Relaxed point defects in MnMo3Si8 (C2/m)

Each is one defect in a periodic cell, named by the atoms that it adds and removes. Nearby atoms may have rearranged, and its site needn't be the most stable one. Unless it was free, the lattice is the bulk crystal's, which may come from another functional.

One interstitial H atom (HMn4Mo12Si32, net moment 0.3 μB), relaxed in r2SCAN with the lattice free:
49
Lattice="-0.0024 4.5033 -7.7308 0.0047 0.0034 15.4635 9.0143 0.0032 15.4654" pbc="T T T"
Mo 2.253 4.502 -3.849
Si 0.004 2.208 -1.256
Mo 0.003 4.497 0.011
Si 0.007 2.211 1.278
Si 2.258 2.281 2.606
Si 0.036 4.5 2.608
Si 4.482 4.501 2.608
Mo 0.007 2.25 3.875
Mn 2.257 4.503 3.874
Si 2.264 2.314 5.131
Si 0.039 4.502 5.142
Si 4.469 4.472 5.136
Si 2.171 0.084 6.427
Si 4.514 2.206 6.479
Si 2.218 4.502 6.479
Si 6.81 4.495 6.475
Mo 2.26 2.247 7.743
Mn 0.006 4.503 7.743
Mo 4.509 4.498 7.746
Mn 4.54 0.022 7.766
Si 2.279 0.01 9.036
Si 4.517 2.21 9.015
Si 0.005 2.288 9.009
Si 2.219 4.504 9.013
Si 6.8 4.499 9.014
Si 2.261 2.224 10.34
Si 6.763 2.283 10.339
Si 4.548 4.496 10.34
Si 8.986 4.504 10.337
Mo 4.513 2.247 11.619
Mo 0.008 2.251 11.604
Mn 6.764 4.502 11.607
Si 2.245 2.193 12.858
Si 6.789 2.293 12.864
Si 8.946 4.501 12.865
Si 4.598 2.163 14.163
Si 6.728 4.506 14.213
H 3.45 3.447 14.696
Mo 2.268 2.257 15.465
Mo 6.765 2.251 15.474
Si 6.729 4.507 16.75
Si 4.529 2.273 16.761
Si 6.773 2.218 18.075
Mo 4.518 2.249 19.339
Mo 6.77 4.503 19.342
Si 4.568 0.01 20.59
Si 6.77 2.217 20.609
Si 9.014 2.297 21.94
Mo 6.771 2.255 23.208
